Relaxed surfaces of Ta2N (P-3m1)

Miller indices refer to the conventional cell with roughly a = 3.1 Å, c = 4.9 Å. A slab's termination, or an adsorbate's site, needn't be the most stable one. Unless it was free, the lattice is the bulk crystal's, which may come from another functional.

A (01-11) slab (7 N and 14 Ta atoms), relaxed in r2SCAN:
21
Lattice="3.0741 0 0 -1.5371 5.5711 0 0 0 29.2905" pbc="T T F"
N 1.531 5.449 7.502
Ta -0.004 3.983 7.623
Ta 1.53 1.373 7.865
Ta 1.529 5.337 9.829
N 1.531 1.283 9.954
Ta -0.004 2.81 10.147
Ta 1.531 1.04 12.129
N -0.003 2.563 12.32
Ta 1.536 4.08 12.471
Ta -0.004 2.287 14.482
N 1.537 3.817 14.645
Ta 0.004 5.347 14.809
Ta 1.538 3.553 16.82
N 0.003 5.071 16.97
Ta 0.006 1.023 17.161
Ta 0.004 4.824 19.143
N 0.006 0.779 19.337
Ta 1.545 2.296 19.461
Ta 0.007 0.69 21.426
Ta 0.004 3.65 21.668
N 1.543 2.184 21.788

A (01-12) slab (18 N and 36 Ta atoms), relaxed in r2SCAN:
54
Lattice="6.1483 0 0 0 7.2319 0 0 0 31.114" pbc="T T F"
N 6.144 6.816 7.606
Ta 1.556 5.696 8.001
Ta 4.582 5.699 8.004
Ta 3.072 3.429 9.017
Ta 6.146 3.431 9.02
N 1.545 1.947 9.161
N 4.597 1.946 9.159
Ta 3.071 0.509 9.542
Ta 6.145 0.515 9.468
Ta 1.533 5.445 10.745
Ta 4.614 5.442 10.747
N 0 3.932 11.049
N 3.071 3.925 11.049
Ta 1.531 2.419 11.385
Ta 4.613 2.419 11.385
Ta 0 0.17 12.509
Ta 3.074 0.159 12.509
N 1.532 5.893 12.879
N 4.616 5.895 12.88
Ta 3.073 4.374 13.176
Ta 6.147 4.375 13.178
Ta 1.538 2.1 14.33
Ta 4.61 2.101 14.331
N 6.147 0.598 14.645
N 3.074 0.602 14.65
Ta 1.537 6.342 14.994
Ta 4.609 6.34 14.992
Ta 0.002 4.07 16.122
Ta 3.074 4.068 16.12
N 1.537 2.576 16.464
N 4.612 2.579 16.469
Ta 0.001 1.077 16.783
Ta 3.073 1.077 16.784
Ta 1.538 6.035 17.938
Ta 4.613 6.034 17.936
N 3.08 4.517 18.235
N 6.144 4.515 18.234
Ta 1.537 3.019 18.605
Ta 4.611 3.008 18.605
Ta 3.081 0.758 19.729
Ta 6.146 0.758 19.729
N 1.54 6.485 20.065
N 4.611 6.477 20.065
Ta 3.078 4.965 20.369
Ta 6.145 4.967 20.367
Ta 1.54 2.669 21.572
Ta 4.614 2.663 21.646
N 0.014 1.231 21.955
N 3.066 1.231 21.953
Ta 1.539 6.98 22.097
Ta 4.613 6.979 22.094
Ta 0.029 4.711 23.11
Ta 3.055 4.713 23.113
N 4.615 3.594 23.508

A (0001) slab (6 N and 12 Ta atoms), relaxed in r2SCAN:
18
Lattice="3.0741 0 0 0 5.3246 0 0 0 29.5813" pbc="T T F"
N 0 0.064 7.744
Ta 1.537 4.481 8.613
Ta 0 1.752 8.776
Ta 1.537 0.864 11.088
Ta 0 3.535 11.074
N 1.537 2.667 12.338
N 0 5.306 12.335
Ta 0 1.768 13.594
Ta 1.537 4.436 13.604
Ta 1.537 0.894 15.987
Ta 0 3.55 15.977
N 1.537 2.681 17.247
N 0 5.32 17.243
Ta 0 1.798 18.493
Ta 1.537 4.452 18.508
Ta 1.537 0.91 20.805
Ta 0 3.506 20.968
N 1.537 2.598 21.838

A (01-13) slab (10 N and 20 Ta atoms), relaxed in r2SCAN:
30
Lattice="3.0741 0 0 -1.5371 9.3669 0 0 0 28.9857" pbc="T T F"
Ta -0.001 3.324 7.717
N -0.001 6.898 8.392
Ta 1.536 5.73 8.774
Ta 1.537 1.374 9.122
N 1.537 9.329 9.599
Ta -0.001 7.947 10.15
Ta 0 3.672 10.402
N 1.536 2.25 11.011
Ta -0.002 0.842 11.658
Ta 1.537 5.946 11.765
N 0 4.558 12.427
Ta 1.536 3.121 13.007
Ta 0 8.211 13.192
N 1.537 6.795 13.785
Ta 0 5.397 14.409
Ta 0 1.126 14.577
N 0.001 9.095 15.201
Ta 1.537 7.679 15.793
Ta 1.538 3.402 15.978
N 0 1.965 16.559
Ta 1.537 0.578 17.22
Ta 0.002 5.682 17.328
N 1.538 4.274 17.974
Ta 0 2.852 18.583
Ta 1.538 7.943 18.836
N 0.001 6.561 19.386
Ta 1.538 5.149 19.864
Ta 1.538 0.794 20.211
N 1.538 8.993 20.593
Ta 0.001 3.2 21.268
